Relaxed point defects in MgZn4O5 (Cmc21)

Each is one defect in a periodic cell, named by the atoms that it adds and removes. Nearby atoms may have rearranged, and its site needn't be the most stable one. Unless it was free, the lattice is the bulk crystal's, which may come from another functional.

One O vacancy (Mg8O39Zn32), relaxed in r2SCAN:
79
Lattice="-8.1015 -2.8066 -5.1935 8.1015 2.8066 -5.1935 24.3046 -2.8066 0" pbc="T T T"
O -1.625 -0.941 -8.407
O 1.627 -0.875 -8.394
O 4.842 -0.868 -8.402
O 8.11 -0.937 -8.401
O 11.339 -0.937 -8.41
O 14.577 -0.947 -8.396
O 17.837 -0.948 -8.403
Zn 26.101 -1.769 -7.855
Zn 4.673 1.056 -7.87
Zn 9.735 -1.907 -7.79
Zn 12.945 -1.9 -7.798
Mg 16.207 -1.869 -7.786
Zn 19.46 -1.877 -7.756
Zn 22.716 -1.872 -7.796
Mg 0.011 -1.837 -7.781
Zn 3.24 -1.846 -7.793
Zn 6.456 -1.843 -7.79
Mg 8.07 0.936 -7.783
O 25.941 -1.859 -5.861
O 4.844 0.944 -5.876
O 14.604 -4.676 -5.8
O 17.859 -4.65 -5.762
O -3.283 -1.85 -5.772
O -0.007 -1.878 -5.803
O 3.232 -1.875 -5.808
O 6.479 -1.864 -5.803
O 9.716 -1.879 -5.804
O 12.964 -1.886 -5.812
O 16.203 -1.881 -5.808
O 19.447 -1.928 -5.771
O 22.701 -1.871 -5.81
O 8.101 0.928 -5.804
O 11.334 0.931 -5.821
O 14.578 0.946 -5.806
O 17.819 0.923 -5.805
Zn 3.244 -3.753 -5.201
Zn 9.747 -3.755 -5.202
Zn 12.952 -3.769 -5.212
Zn 6.475 -3.739 -5.19
Mg 16.214 -3.744 -5.172
Zn 21.068 -0.958 -5.194
Zn -1.632 -0.933 -5.184
Zn 1.617 -0.913 -5.2
Zn 4.852 -0.92 -5.213
Mg 8.103 -0.943 -5.182
Zn 11.344 -0.944 -5.204
Zn 14.578 -0.931 -5.195
Zn 17.832 -0.946 -5.184
Mg 24.324 -0.948 -5.197
Zn 27.55 -0.947 -5.18
Zn 6.46 1.863 -5.205
Zn 9.722 1.878 -5.188
Zn 12.949 1.869 -5.195
Mg 16.205 1.863 -5.185
Zn 19.446 -3.753 -4.96
O 12.973 -3.748 -3.218
O 16.259 -3.733 -3.196
O -1.676 -0.954 -3.198
O 17.861 -0.987 -3.198
O 21.03 -0.983 -3.207
O 1.59 -0.925 -3.208
O 4.853 -0.914 -3.221
O 8.106 -0.912 -3.203
O 11.343 -0.917 -3.216
O 14.592 -0.922 -3.205
O 24.311 -0.936 -3.212
O 27.541 -0.931 -3.217
Zn 19.448 -2.073 -2.671
Zn 3.229 -1.86 -2.615
Zn 6.47 -1.869 -2.601
Zn 9.727 -1.877 -2.598
Zn 12.963 -1.866 -2.609
Mg 16.209 -1.86 -2.578
Zn 22.683 -1.881 -2.593
Zn 25.939 -1.867 -2.554
Zn 4.848 0.955 -2.563
O 19.448 -1.901 -0.676
O 12.963 -1.89 -0.621
O 16.204 -1.881 -0.604
